Relaxed structures from a DFT study of these cases:
- an O vacancy with added NH near the interface of amorphous HfO2 on amorphous In2O3
- an O vacancy near the interface of amorphous HfO2 on amorphous In2O3

They can include metastable forms and reference structures, such as a clean host or a free molecule. Learned potentials proposed many of the starting structures, and made any amorphous part.

A periodic cell (HHf40In52NO157), relaxed in r2SCAN:
251
Lattice="11 0 0 0 11 0 0 0 26.2338" pbc="T T T"
O 7.802 3.714 0.016
O 10.888 9.502 0.033
Hf 7.725 8.168 0.219
Hf 5.644 5.434 0.328
O 9.535 7.12 0.25
O 5.884 9.484 0.259
O 0.031 4.591 0.416
O 3.954 6.431 0.544
In 9.867 0.261 0.642
O 1.107 0.816 0.596
In 1.851 5.71 0.562
O 7.753 0.898 0.791
O 2.739 3.679 1.017
O 2.85 9.643 1.176
In 5.739 0.346 1.411
In 4.399 8.265 1.437
In 0.784 2.933 1.452
O 3.786 1.263 1.619
O 6.546 7.214 1.685
O 8.705 9.333 1.67
O 9.935 2.006 1.907
In 10.739 8.311 1.913
In 7.939 2.872 2.066
O 5.607 4.598 2.125
O 1.517 7.216 2.102
In 2.153 0.14 2.488
O 6.108 2.013 2.668
In 4.2 3.061 2.709
O 1.02 4.722 2.929
O 8.248 4.692 3.144
O 0.234 10.158 3.081
O 5.642 10.117 3.207
O 1.386 1.934 3.321
In 7.514 9.129 3.325
O 4.301 7.437 3.413
In 6.459 5.952 3.485
In 10.174 5.325 3.656
O 10.015 7.44 3.748
In 2.383 6.404 3.799
In 10.305 1.406 3.926
O 8.272 1.952 4.084
O 3.511 4.493 4.187
O 2.711 10.513 4.511
In 6.36 0.906 4.562
O 4.335 1.97 4.644
O 7.159 7.569 4.551
In 1.591 3.576 4.694
O 10.442 3.397 4.795
In 4.274 9.007 4.852
O 7.947 10.398 4.901
In 0.826 9.547 5.047
O 2.263 8.001 5.29
O 6.405 5 5.424
In 8.286 3.584 5.453
O 1.278 5.555 5.584
O 10.758 0.433 5.693
O 9.242 5.468 5.718
In 8.962 7.495 5.674
In 4.813 3.675 5.812
In 3.231 0.822 6.134
O 5.148 10.667 6.128
O 6.696 2.383 6.182
O 1.851 2.525 6.482
O 10.397 8.845 6.476
O 4.647 7.888 6.621
In 9.039 10.523 6.632
In 10.769 4.864 7.037
In 2.635 6.687 7.006
O 4.172 5.143 7.238
In 6.01 6.293 7.154
O 7.603 7.84 7.248
O 4.242 2.283 7.448
O 9.657 3.017 7.426
In 0.344 1.52 7.549
O 1.901 10.823 7.583
In 6.03 1.298 7.812
In 5.8 9.273 7.89
O 7.453 10.742 7.985
O 1.574 4.977 8.152
O 10.173 6.46 8.282
O 10.168 0.009 8.403
In 2.941 3.521 8.484
O 7.309 5.069 8.564
O 1.784 7.642 8.649
In 0.389 9.165 8.592
O 4.707 10.881 8.927
O 5.797 7.503 9.045
In 8.348 7.043 9.068
In 8.696 3.373 9.317
O 1.525 2.074 9.382
In 2.676 0.232 9.566
O 6.653 2.279 9.561
In 0.719 6.006 9.75
O 9.603 8.771 9.727
O 10.425 4.309 9.933
In 8.681 10.723 9.98
O 4.027 4.036 10.149
In 6.023 4.365 10.101
O 1.361 9.902 10.468
O 6.763 9.883 10.515
O 9.365 1.719 10.635
In 5.657 0.636 10.779
In 5.782 7.902 11.05
In 0.361 2.861 11.075
O 7.917 7.17 11.121
O 3.679 0.857 11.315
O 7.803 4.133 11.259
O 1.618 4.71 11.483
O 0.458 7.12 11.49
O 5.7 5.778 11.637
O 3.668 7.408 11.768
In 9.638 8.209 11.839
In 3.626 5.233 11.903
In 1.953 8.588 11.967
O 9.02 10.246 12.114
In 8.282 2.491 12.413
O 6.732 1.079 12.461
O 1.02 1.593 12.738
In 7.63 5.707 12.707
O 10.204 3.628 12.834
In 3.149 1.958 12.965
In 0.179 5.485 12.985
O 5.899 8.734 12.951
O 4.435 3.52 13.068
O 0.128 8.999 13.34
In 10.569 10.99 13.318
O 9.406 6.71 13.376
In 7.234 10.261 13.378
O 3.091 9.132 13.662
O 9.278 1.54 14.038
O 7.207 3.562 14.144
O 3.819 5.82 14.057
Hf 4.524 7.768 14.143
O 1.457 4.059 14.239
O 6.414 6.14 14.366
Hf 0.114 2.675 14.609
O 3.774 0.969 14.655
Hf 5.281 4.282 14.766
O 0.663 6.476 14.808
O 8.614 9.265 14.781
In 2.355 10.429 15.077
O 6.924 0.434 15.209
O 0.576 0.582 15.153
Hf 10.366 8.046 15.197
Hf 2.333 5.533 15.533
Hf 7.946 2.303 15.621
O 9.663 3.7 15.644
O 5.742 8.391 15.559
O 1.094 8.897 15.81
O 3.515 3.858 15.913
O 3.256 7.28 16.092
O 9.037 6.58 16.162
Hf 4.949 0.763 16.342
O 5.895 2.726 16.255
Hf 6.967 6.983 16.286
H 4.464 9.284 16.422
O 9.197 0.93 16.632
O 0.873 2.55 16.607
O 5.655 5.436 16.603
Hf 8.129 10.19 16.585
N 3.76 9.986 16.714
O 9.897 9.18 17.001
Hf 9.332 4.867 17.261
O 1.768 5.162 17.426
Hf 2.294 8.511 17.373
Hf 0.089 0.901 17.462
O 8.018 3.342 17.469
O 7.327 8.534 17.549
O 6.388 0.025 17.595
O 3.614 1.394 17.692
Hf 2.541 3.199 17.682
Hf 6.219 4.135 17.974
O 1.276 10.356 18.043
O 0.658 7.448 18.145
O 7.573 5.765 18.191
O 4.351 3.709 18.516
O 10.562 4.55 18.772
O 8.549 10.282 18.891
O 1.425 1.715 18.963
Hf 10.193 8.727 18.998
O 10.007 1.637 19.07
Hf 6.554 9.733 19.123
Hf 2.852 0.14 19.291
O 2.987 8.961 19.332
Hf 1.192 5.872 19.391
O 5.775 7.934 19.487
O 2.057 3.929 19.66
O 3.183 6.184 19.699
O 9.024 7.37 19.834
O 4.863 10.734 19.804
O 6.153 4.558 20.047
Hf 0.173 3.008 20.147
Hf 7.138 6.487 20.192
O 10.564 10.089 20.429
Hf 8.896 0.639 20.47
Hf 4.048 3.886 20.49
O 3.677 1.836 20.618
O 7.172 1.885 20.582
O 0.464 7.58 20.635
Hf 4.001 7.68 20.575
O 7.106 10.357 21.075
O 0.247 5.019 21.192
O 2.051 10.814 21.239
Hf 5.463 0.954 21.296
O 8.416 5.226 21.279
O 9.54 2.568 21.366
O 5.489 6.614 21.537
Hf 7.431 3.567 21.835
Hf 0.907 9.203 21.818
Hf 9.867 6.642 21.859
O 1.071 2.558 22.001
O 3.129 4.789 22.037
O 7.807 7.656 21.983
O 5.308 3.002 22.065
O 2.793 8.104 22.119
O 9.236 0.22 22.421
O 10.029 8.614 22.681
O 4.405 0.165 22.763
Hf 2.451 1.139 22.841
Hf 8.014 9.627 22.93
Hf 1.272 4.526 23.045
O 0.63 6.538 23.232
Hf 10.2 1.861 23.305
O 6.481 4.796 23.261
Hf 6.514 6.823 23.378
O 8.118 2.736 23.5
Hf 4.434 4.427 23.618
O 6.114 8.839 23.594
O 0.774 0.63 23.735
O 6.958 0.193 23.881
O 2.989 2.857 23.852
O 9.188 6.338 23.881
O 1.195 9.085 23.877
O 10.682 3.748 24.001
O 4.575 6.448 23.981
Hf 2.665 7.341 24.059
O 2.47 5.266 24.549
Hf 5.075 10.348 24.547
Hf 10.492 7.916 24.694
O 8.598 9.01 24.815
O 3.114 0.416 24.853
O 3.584 8.921 24.958
O 9.426 1.271 25.102
Hf 7.442 1.78 25.153
In 9.396 4.862 25.41
O 6.897 6.591 25.433
O 4.969 3.891 25.506
O 5.459 1.181 25.64
O 1.317 7.432 25.649
Hf 1.843 10.049 25.652
In 3.537 2.233 25.893

A periodic cell (HHf40In52NO157, charge +1, net moment 1 μB), relaxed in r2SCAN:
251
Lattice="11 0 0 0 11 0 0 0 26.2338" pbc="T T T"
O 10.88 9.511 0.033
Hf 7.702 8.181 0.226
Hf 5.537 5.526 0.317
O 9.51 7.163 0.266
O 5.849 9.501 0.253
O 10.972 4.592 0.438
O 3.855 6.503 0.54
In 9.825 0.254 0.627
O 1.072 0.845 0.579
In 1.778 5.723 0.641
O 7.731 0.894 0.742
O 2.715 3.706 0.998
O 2.802 9.689 1.149
In 5.732 0.37 1.391
In 0.765 2.919 1.418
In 4.346 8.324 1.454
O 3.781 1.294 1.595
O 6.481 7.245 1.673
O 8.668 9.355 1.68
O 9.913 1.996 1.89
In 10.706 8.352 1.925
In 7.937 2.875 2.04
O 5.561 4.643 2.09
O 1.486 7.279 2.128
In 2.136 0.166 2.476
O 6.102 2.044 2.643
In 4.19 3.087 2.698
O 1.023 4.77 2.905
O 8.237 4.712 3.081
O 0.198 10.205 3.091
O 5.618 10.154 3.2
O 1.375 1.962 3.297
In 7.475 9.15 3.335
O 4.253 7.483 3.415
In 6.468 5.948 3.461
In 10.153 5.338 3.619
O 9.993 7.454 3.747
In 2.358 6.441 3.816
In 10.295 1.407 3.91
O 8.26 1.967 4.074
O 3.502 4.505 4.185
In 6.346 0.93 4.549
O 7.137 7.569 4.538
O 2.685 10.538 4.501
O 4.338 1.978 4.634
In 1.579 3.598 4.672
O 10.433 3.414 4.757
In 4.238 9.026 4.863
O 7.908 10.409 4.922
In 0.801 9.576 5.051
O 2.236 8.034 5.319
O 6.405 4.995 5.409
In 8.288 3.581 5.461
O 1.279 5.572 5.583
O 10.73 0.457 5.698
O 9.231 5.476 5.693
In 8.946 7.504 5.662
In 4.805 3.683 5.807
In 3.214 0.843 6.122
O 5.118 10.662 6.136
O 6.694 2.377 6.191
O 1.841 2.542 6.463
O 10.372 8.863 6.479
O 4.627 7.876 6.624
In 9.014 10.539 6.643
In 10.764 4.891 7.015
In 2.629 6.701 7.016
In 6.009 6.293 7.142
O 4.172 5.147 7.242
O 7.582 7.841 7.233
O 4.231 2.284 7.449
O 9.652 3.046 7.418
In 0.336 1.539 7.541
O 1.893 10.838 7.582
In 6.022 1.305 7.825
In 5.767 9.278 7.858
O 7.434 10.73 8.026
O 1.565 4.99 8.149
O 10.151 6.466 8.278
O 10.155 0.032 8.405
In 2.942 3.541 8.479
O 7.3 5.094 8.571
In 0.378 9.187 8.582
O 1.771 7.657 8.662
O 4.727 10.882 8.957
In 8.33 7.07 9.067
O 5.814 7.552 9.072
In 8.696 3.399 9.316
O 1.524 2.092 9.373
In 2.683 0.253 9.556
O 6.654 2.305 9.565
In 0.698 6.017 9.739
O 9.591 8.786 9.726
O 10.419 4.325 9.954
In 8.677 10.742 9.987
O 4.035 4.061 10.144
In 6.031 4.394 10.118
O 1.355 9.929 10.459
O 9.364 1.741 10.636
O 6.777 9.932 10.677
In 5.657 0.694 10.801
In 0.365 2.865 11.07
O 7.916 7.184 11.137
In 5.806 7.936 11.081
O 3.671 0.902 11.303
O 7.806 4.167 11.274
O 1.622 4.714 11.489
O 0.452 7.124 11.485
O 5.696 5.806 11.666
In 9.636 8.215 11.84
In 3.627 5.222 11.903
O 3.659 7.418 11.863
In 1.926 8.606 11.942
O 9.049 10.264 12.11
In 8.297 2.521 12.413
O 6.73 1.133 12.493
O 1.026 1.599 12.739
In 7.624 5.73 12.741
O 10.223 3.634 12.849
In 3.151 1.988 12.962
In 0.186 5.49 12.981
O 5.89 8.707 13.024
O 4.47 3.525 13.073
In 10.583 0 13.303
O 0.127 8.999 13.341
In 7.239 10.268 13.321
O 9.415 6.715 13.388
O 3.05 9.17 13.644
O 9.289 1.553 14.035
O 3.816 5.798 14.053
Hf 4.408 7.759 14.084
O 7.242 3.616 14.168
O 1.493 4.045 14.243
O 6.414 6.194 14.426
O 3.787 0.967 14.625
Hf 0.135 2.671 14.609
Hf 5.303 4.291 14.775
O 0.672 6.458 14.817
O 8.603 9.245 14.774
O 0.562 0.58 15.146
In 2.333 10.462 15.075
O 6.952 0.422 15.193
Hf 10.376 8.041 15.185
Hf 2.339 5.51 15.535
Hf 7.98 2.294 15.612
O 5.669 8.425 15.6
O 9.697 3.68 15.668
O 1.101 8.898 15.811
O 3.553 3.843 15.927
O 3.262 7.309 16.028
O 5.92 2.708 16.234
O 9.043 6.54 16.172
Hf 5.004 0.768 16.278
Hf 7.023 6.919 16.339
H 5.16 8.885 16.309
O 9.231 0.922 16.627
O 0.93 2.522 16.604
O 5.658 5.406 16.643
N 3.792 9.95 16.628
Hf 8.157 10.189 16.579
O 9.892 9.126 16.99
Hf 9.354 4.831 17.284
O 1.807 5.119 17.425
Hf 2.305 8.513 17.378
Hf 0.132 0.887 17.468
O 8.031 3.315 17.481
O 7.282 8.53 17.496
O 6.393 0.017 17.577
O 3.623 1.238 17.661
Hf 2.582 3.167 17.685
Hf 6.236 4.09 17.997
O 0.686 7.426 18.135
O 1.315 10.343 18.05
O 7.581 5.746 18.192
O 4.417 3.5 18.556
O 10.602 4.518 18.766
O 8.556 10.264 18.853
O 1.48 1.71 18.972
Hf 10.198 8.691 18.993
O 10.056 1.614 19.064
Hf 6.552 9.739 19.119
O 3.062 9.021 19.305
Hf 2.891 0.14 19.406
Hf 1.228 5.856 19.391
O 5.796 7.925 19.471
O 3.177 6.279 19.612
O 2.127 3.917 19.661
O 9.001 7.365 19.819
O 4.927 10.738 19.906
O 6.149 4.533 20.072
Hf 0.216 2.99 20.151
Hf 7.13 6.482 20.22
O 10.549 10.05 20.421
Hf 8.937 0.61 20.452
Hf 4.1 3.716 20.535
O 7.204 1.834 20.597
O 0.45 7.556 20.62
Hf 4.014 7.696 20.579
O 3.672 1.741 20.776
O 7.18 10.284 21.051
O 0.283 4.991 21.177
O 8.444 5.204 21.255
O 1.978 10.784 21.255
O 9.572 2.541 21.351
Hf 5.609 0.821 21.523
O 5.493 6.661 21.558
Hf 7.469 3.535 21.818
Hf 0.889 9.163 21.835
Hf 9.879 6.611 21.86
O 1.086 2.53 21.999
O 3.198 4.756 21.991
O 7.82 7.635 21.993
O 5.38 2.902 22.132
O 2.77 8.067 22.119
O 9.264 0.199 22.413
O 10.016 8.588 22.686
O 4.266 10.974 22.743
Hf 2.479 1.118 22.84
Hf 8.031 9.609 22.908
Hf 1.31 4.504 23.026
O 6.487 4.804 23.209
O 0.62 6.511 23.212
Hf 10.227 1.837 23.295
Hf 6.534 6.817 23.405
O 6.78 0.342 23.533
O 8.199 2.799 23.506
Hf 4.454 4.433 23.617
O 6.16 8.851 23.64
O 0.802 0.617 23.784
O 3.014 2.857 23.828
O 9.17 6.323 23.889
O 1.172 9.06 23.894
O 10.744 3.714 24.009
O 4.603 6.451 24.036
Hf 2.647 7.331 24.085
O 2.501 5.257 24.503
Hf 5.039 10.335 24.542
Hf 10.47 7.906 24.718
O 8.574 9.055 24.823
O 3.133 0.459 24.875
O 9.375 1.173 25.036
O 3.544 8.942 24.956
Hf 7.44 1.806 25.107
In 9.394 4.805 25.354
O 4.986 3.909 25.511
O 6.905 6.574 25.453
O 5.489 1.16 25.589
O 1.262 7.358 25.64
Hf 1.804 10.121 25.613
In 3.556 2.273 25.884
O 7.85 3.619 26.193

A periodic cell (HHf40In52NO157, charge +1, net moment 1 μB), relaxed in r2SCAN:
251
Lattice="11 0 0 0 11 0 0 0 26.2338" pbc="T T T"
O 10.874 9.496 0.018
Hf 7.705 8.148 0.225
Hf 5.589 5.478 0.34
O 9.512 7.145 0.262
O 5.827 9.468 0.261
O 10.989 4.579 0.43
O 3.896 6.448 0.519
In 9.825 0.241 0.626
O 1.065 0.834 0.571
In 1.806 5.703 0.588
O 7.726 0.88 0.739
O 2.722 3.687 0.989
O 2.788 9.682 1.115
In 5.729 0.342 1.396
In 0.769 2.91 1.422
In 4.305 8.289 1.413
O 3.782 1.276 1.593
O 6.514 7.173 1.648
O 8.667 9.339 1.671
O 9.912 1.983 1.889
In 10.726 8.328 1.906
In 7.935 2.859 2.05
O 5.581 4.599 2.113
O 1.52 7.255 2.087
In 2.132 0.149 2.46
O 6.106 2.014 2.645
In 4.192 3.06 2.708
O 1.034 4.755 2.907
O 8.26 4.704 3.06
O 0.206 10.183 3.079
O 5.636 10.153 3.224
O 1.383 1.949 3.293
In 7.495 9.158 3.342
O 4.261 7.484 3.386
In 6.5 5.927 3.459
In 10.166 5.323 3.62
O 10.032 7.444 3.741
In 2.368 6.424 3.795
In 10.3 1.398 3.912
O 8.263 1.963 4.083
O 3.51 4.493 4.187
O 7.165 7.558 4.518
O 2.693 10.536 4.5
In 6.355 0.925 4.562
O 4.353 1.972 4.648
In 1.582 3.59 4.677
O 10.439 3.398 4.75
In 4.249 9.021 4.846
O 7.918 10.406 4.939
In 0.811 9.564 5.043
O 2.254 8.021 5.293
O 6.426 4.984 5.41
In 8.313 3.563 5.487
O 1.284 5.566 5.583
O 10.741 0.45 5.698
O 9.249 5.469 5.689
In 8.972 7.5 5.654
In 4.816 3.682 5.814
In 3.221 0.838 6.13
O 6.708 2.368 6.208
O 5.122 10.656 6.151
O 1.853 2.538 6.462
O 10.389 8.862 6.478
O 4.639 7.874 6.623
In 9.025 10.527 6.657
In 10.774 4.914 7.036
In 2.64 6.701 7.003
In 6.036 6.298 7.132
O 4.194 5.155 7.245
O 7.601 7.855 7.202
O 9.661 3.06 7.415
In 0.351 1.547 7.541
O 4.238 2.287 7.46
O 1.907 10.845 7.602
In 6.031 1.314 7.848
In 5.768 9.286 7.846
O 7.441 10.729 8.057
O 1.588 5.003 8.153
O 10.132 6.472 8.301
O 10.162 0.05 8.407
In 2.968 3.557 8.501
O 7.305 5.107 8.573
O 1.756 7.671 8.622
In 0.392 9.213 8.594
O 4.745 10.891 8.99
In 8.304 7.112 9.081
O 5.923 7.589 9.088
In 8.71 3.434 9.313
O 1.544 2.102 9.376
In 2.694 0.259 9.582
O 6.663 2.328 9.58
In 0.719 6.047 9.736
O 9.589 8.811 9.721
O 10.455 4.333 9.932
In 8.672 10.763 9.989
In 6.049 4.426 10.138
O 4.059 4.071 10.17
O 1.37 9.934 10.488
O 9.372 1.763 10.627
In 5.652 0.749 10.826
O 6.772 9.976 10.803
In 0.386 2.886 11.062
In 5.753 7.953 11.117
O 7.919 7.229 11.17
O 3.667 0.929 11.34
O 7.843 4.218 11.264
O 1.645 4.727 11.5
O 0.469 7.139 11.489
O 3.638 7.411 11.484
O 5.722 5.816 11.715
In 9.67 8.23 11.832
In 3.641 5.295 11.902
In 2.007 8.579 11.942
O 9.088 10.275 12.092
In 8.321 2.565 12.395
O 6.745 1.196 12.508
O 1.028 1.617 12.731
O 10.241 3.656 12.841
In 7.645 5.774 12.763
In 3.129 2.044 12.984
In 0.204 5.502 12.973
O 4.456 3.561 13.107
O 5.915 8.698 13.097
In 7.254 10.287 13.247
In 10.598 0.023 13.269
O 9.445 6.757 13.41
O 0.196 9.03 13.352
O 3.165 8.997 13.687
O 9.303 1.576 14.012
O 3.87 5.881 14.082
O 7.251 3.683 14.151
O 1.52 4.031 14.244
Hf 4.658 7.77 14.392
O 6.444 6.235 14.477
O 3.71 0.904 14.621
Hf 0.152 2.666 14.61
O 8.637 9.271 14.747
Hf 5.319 4.34 14.776
O 0.711 6.485 14.778
In 2.298 10.357 14.964
O 0.569 0.543 15.117
O 6.939 0.462 15.155
Hf 10.405 8.069 15.167
Hf 2.352 5.531 15.532
Hf 7.99 2.321 15.569
O 9.714 3.698 15.642
O 1.166 8.845 15.82
O 3.561 3.865 15.932
O 5.85 8.405 15.853
Hf 5.001 0.821 16.206
O 5.917 2.706 16.21
O 9.13 6.586 16.215
O 3.298 7.252 16.192
Hf 7.072 6.942 16.439
Hf 8.117 10.211 16.518
O 9.175 0.954 16.594
O 0.91 2.458 16.595
N 3.794 9.879 16.559
O 5.686 5.402 16.664
H 4.63 9.31 16.771
O 10.024 9.443 16.933
Hf 9.378 4.824 17.268
Hf 0.102 0.788 17.43
O 8.028 3.322 17.441
O 1.699 5.089 17.377
Hf 2.233 8.436 17.468
O 6.257 10.811 17.473
O 3.663 1.234 17.634
Hf 2.551 3.17 17.663
O 7.713 8.471 17.668
Hf 6.237 4.076 18.002
O 1.431 10.369 17.993
O 0.532 7.443 18.117
O 7.608 5.713 18.225
O 4.4 3.494 18.548
O 10.567 4.479 18.782
O 8.479 10.416 18.821
O 1.493 1.71 18.947
Hf 9.949 8.683 18.865
O 10.082 1.573 19.056
Hf 6.563 9.72 19.123
O 3.149 9.081 19.245
Hf 2.905 0.17 19.383
Hf 1.145 5.847 19.388
O 3.062 6.415 19.439
O 5.808 7.891 19.371
O 2.122 3.94 19.643
O 8.988 7.295 19.89
O 4.961 10.762 19.896
Hf 0.223 2.956 20.138
O 6.129 4.505 20.077
Hf 7.116 6.447 20.23
O 10.479 9.955 20.306
Hf 8.933 0.625 20.451
Hf 4.094 3.664 20.53
Hf 3.995 7.695 20.513
O 7.196 1.821 20.595
O 0.45 7.475 20.632
O 3.651 1.718 20.79
O 7.182 10.255 21.058
O 0.264 4.944 21.18
O 1.921 10.773 21.217
O 9.571 2.516 21.347
O 8.428 5.166 21.262
Hf 5.623 0.791 21.546
O 5.459 6.686 21.502
Hf 7.451 3.516 21.828
Hf 0.841 9.127 21.76
Hf 9.871 6.569 21.854
O 1.083 2.498 21.987
O 3.201 4.759 21.952
O 7.79 7.604 22.014
O 2.755 8.074 22.044
O 5.371 2.869 22.141
O 9.301 0.156 22.399
O 9.999 8.553 22.657
O 4.249 10.938 22.729
Hf 2.466 1.085 22.824
Hf 8.036 9.581 22.901
Hf 1.31 4.47 23.014
O 6.451 4.812 23.174
O 0.645 6.487 23.192
Hf 10.224 1.814 23.297
Hf 6.467 6.827 23.392
O 6.773 0.342 23.515
O 8.196 2.798 23.514
Hf 4.431 4.422 23.609
O 6.149 8.857 23.635
O 0.804 0.617 23.814
O 2.997 2.843 23.8
O 1.15 9.054 23.838
O 9.215 6.293 23.898
O 10.751 3.688 24.006
O 4.546 6.46 23.956
Hf 2.612 7.325 24.017
O 2.496 5.24 24.493
Hf 5.021 10.32 24.541
Hf 10.466 7.886 24.697
O 8.571 9.029 24.813
O 3.133 0.452 24.864
O 3.519 8.929 24.917
O 9.36 1.154 25.03
Hf 7.429 1.796 25.11
In 9.405 4.78 25.356
O 6.884 6.566 25.416
O 4.992 3.893 25.493
O 5.486 1.137 25.59
O 1.268 7.361 25.612
Hf 1.783 10.112 25.573
In 3.555 2.258 25.876
O 7.832 3.62 26.198

A periodic cell (HHf40In52NO157, charge +2), relaxed in r2SCAN:
251
Lattice="11 0 0 0 11 0 0 0 26.2338" pbc="T T T"
O 10.878 9.476 0.01
Hf 7.709 8.123 0.237
Hf 5.582 5.468 0.344
O 9.515 7.13 0.274
O 5.82 9.448 0.26
O 10.988 4.562 0.433
O 3.888 6.435 0.511
In 9.823 0.217 0.64
O 1.06 0.822 0.559
In 1.799 5.69 0.634
O 7.726 0.859 0.741
O 2.723 3.675 0.977
O 2.788 9.688 1.096
In 5.726 0.327 1.397
In 0.771 2.886 1.403
In 4.28 8.276 1.414
O 3.785 1.271 1.584
O 6.506 7.146 1.637
O 8.667 9.328 1.672
O 9.909 1.971 1.889
In 10.736 8.325 1.911
In 7.935 2.851 2.057
O 5.582 4.586 2.112
O 1.546 7.279 2.095
In 2.134 0.145 2.454
O 6.108 2 2.645
In 4.193 3.05 2.707
O 1.043 4.775 2.894
O 8.256 4.701 3.061
O 0.205 10.187 3.069
O 5.63 10.152 3.23
O 1.387 1.953 3.28
In 7.493 9.17 3.345
O 4.265 7.485 3.392
In 6.494 5.925 3.46
In 10.164 5.324 3.607
O 10.057 7.445 3.748
In 2.371 6.434 3.811
In 10.305 1.411 3.914
O 8.266 1.971 4.092
O 3.517 4.494 4.182
O 7.178 7.557 4.504
O 2.689 10.543 4.497
In 6.352 0.932 4.569
O 4.356 1.976 4.653
In 1.592 3.595 4.662
O 10.45 3.412 4.75
In 4.246 9.03 4.849
O 7.909 10.415 4.942
In 0.806 9.569 5.034
O 2.254 8.034 5.308
O 6.421 4.992 5.415
In 8.307 3.577 5.483
O 1.305 5.572 5.585
O 10.742 0.457 5.696
O 9.249 5.475 5.678
In 8.976 7.505 5.65
In 4.811 3.689 5.819
In 3.216 0.847 6.132
O 6.707 2.377 6.217
O 5.113 10.662 6.16
O 1.855 2.547 6.452
O 10.388 8.875 6.48
O 4.636 7.879 6.632
In 9.02 10.542 6.653
In 10.786 4.92 7.007
In 2.642 6.721 7.02
In 6.037 6.305 7.135
O 7.6 7.862 7.193
O 4.192 5.164 7.256
O 9.674 3.081 7.427
In 0.353 1.565 7.536
O 4.232 2.297 7.474
O 1.906 10.864 7.617
In 5.765 9.3 7.841
In 6.03 1.333 7.864
O 7.437 10.74 8.061
O 1.583 5.017 8.16
O 10.121 6.467 8.285
O 10.157 0.069 8.4
In 2.988 3.593 8.515
O 7.296 5.119 8.594
O 1.75 7.695 8.65
In 0.385 9.243 8.576
O 4.749 10.902 9.012
In 8.302 7.124 9.075
O 5.942 7.606 9.089
In 8.715 3.467 9.314
O 1.552 2.137 9.379
In 2.701 0.301 9.586
O 6.661 2.343 9.601
In 0.692 6.064 9.722
O 9.583 8.821 9.725
O 10.441 4.367 9.993
In 8.675 10.777 9.982
O 4.06 4.112 10.2
In 6.053 4.445 10.177
O 1.332 9.995 10.48
O 9.382 1.773 10.617
In 5.657 0.769 10.843
O 6.792 10.005 10.833
In 0.406 2.898 11.063
In 5.793 7.957 11.115
O 7.906 7.217 11.178
O 7.849 4.236 11.279
O 3.673 0.965 11.36
O 3.692 7.42 11.434
O 1.64 4.767 11.525
O 0.444 7.171 11.48
O 5.723 5.812 11.803
In 9.635 8.236 11.84
In 2.026 8.563 11.793
In 3.634 5.324 11.939
O 9.1 10.29 12.108
In 8.347 2.572 12.371
O 6.734 1.244 12.541
O 1.031 1.613 12.729
In 7.625 5.771 12.828
O 10.253 3.64 12.853
In 0.149 5.507 12.931
In 3.131 2.014 13.046
O 5.944 8.758 13.096
In 10.662 0.016 13.223
O 4.402 3.597 13.183
In 7.289 10.344 13.271
O 9.417 6.76 13.418
O 0.096 8.996 13.445
O 3.014 8.991 13.558
O 9.309 1.571 13.998
O 7.26 3.821 14.16
O 1.534 3.954 14.24
O 3.795 5.998 14.159
Hf 4.631 7.975 14.331
Hf 0.139 2.609 14.621
O 6.414 6.387 14.56
O 3.618 0.847 14.694
Hf 5.29 4.42 14.796
O 0.626 6.415 14.778
O 8.521 9.19 14.85
In 2.315 10.228 15.048
O 0.58 0.46 15.11
O 7.017 0.513 15.164
Hf 10.4 8.057 15.165
Hf 7.987 2.386 15.54
Hf 2.252 5.43 15.476
O 9.739 3.718 15.636
N 4.643 9.593 15.713
O 3.56 3.887 15.949
O 1.305 8.631 15.892
O 5.576 8.49 16.138
Hf 5.049 0.711 16.163
O 5.92 2.742 16.151
O 9.084 6.601 16.221
Hf 7.058 7.015 16.473
O 3.341 7.099 16.49
Hf 8.176 10.311 16.543
O 9.23 1.039 16.585
O 0.929 2.397 16.578
O 5.599 5.49 16.725
H 4.072 6.645 16.947
O 10.116 9.544 16.922
Hf 9.382 4.834 17.259
O 1.609 5.021 17.337
Hf 0.138 0.726 17.416
O 8.019 3.352 17.422
O 6.33 10.858 17.495
O 3.682 1.133 17.585
Hf 2.56 3.129 17.647
Hf 2.124 8.318 17.698
O 7.779 8.514 17.664
O 1.575 10.323 17.899
Hf 6.214 4.078 17.971
O 7.586 5.739 18.182
O 0.404 7.402 18.155
O 4.405 3.433 18.544
O 10.524 4.438 18.805
Hf 9.824 8.685 18.832
O 8.479 10.434 18.822
O 1.532 1.677 18.932
O 10.132 1.505 19.068
Hf 6.55 9.726 19.123
O 2.915 6.604 19.247
O 3.28 9.125 19.218
Hf 2.978 0.184 19.371
Hf 1.075 5.779 19.417
O 5.826 7.874 19.351
O 2.141 3.944 19.619
O 8.976 7.264 19.894
O 5.013 10.811 19.9
O 6.133 4.479 20.045
Hf 0.24 2.901 20.141
Hf 7.113 6.417 20.237
O 10.485 9.886 20.264
Hf 8.945 0.61 20.465
Hf 4.122 3.608 20.536
Hf 3.988 7.665 20.492
O 7.223 1.798 20.612
O 0.475 7.395 20.681
O 3.639 1.691 20.817
O 7.208 10.219 21.052
O 0.263 4.88 21.189
O 8.439 5.132 21.245
O 1.924 10.726 21.196
O 9.592 2.48 21.351
O 5.439 6.662 21.47
Hf 5.668 0.766 21.592
Hf 7.474 3.491 21.838
Hf 0.835 9.09 21.753
O 3.225 4.753 21.904
Hf 9.873 6.529 21.876
O 1.098 2.452 21.977
O 7.785 7.559 22.018
O 2.764 8.042 22.017
O 5.394 2.84 22.138
O 9.332 0.11 22.396
O 9.995 8.512 22.655
O 4.259 10.898 22.721
Hf 2.482 1.042 22.805
Hf 8.047 9.544 22.902
Hf 1.327 4.422 23.016
O 6.452 4.803 23.146
O 0.648 6.434 23.202
Hf 10.24 1.77 23.309
Hf 6.457 6.811 23.402
O 6.786 0.323 23.497
O 8.216 2.781 23.522
Hf 4.433 4.408 23.602
O 6.149 8.842 23.619
O 0.82 0.575 23.816
O 3.004 2.823 23.766
O 1.148 9.012 23.831
O 9.222 6.253 23.907
O 4.543 6.448 23.939
O 10.777 3.64 24.013
Hf 2.603 7.293 24.018
O 2.522 5.207 24.468
Hf 5.019 10.288 24.549
Hf 10.468 7.852 24.711
O 8.568 8.991 24.81
O 3.145 0.442 24.852
O 3.509 8.912 24.905
O 9.364 1.114 25.03
Hf 7.436 1.774 25.122
In 9.415 4.735 25.35
O 6.881 6.547 25.409
O 5.003 3.88 25.478
O 5.494 1.115 25.579
O 1.266 7.313 25.613
Hf 1.777 10.11 25.554
In 3.565 2.247 25.865
O 7.841 3.59 26.198
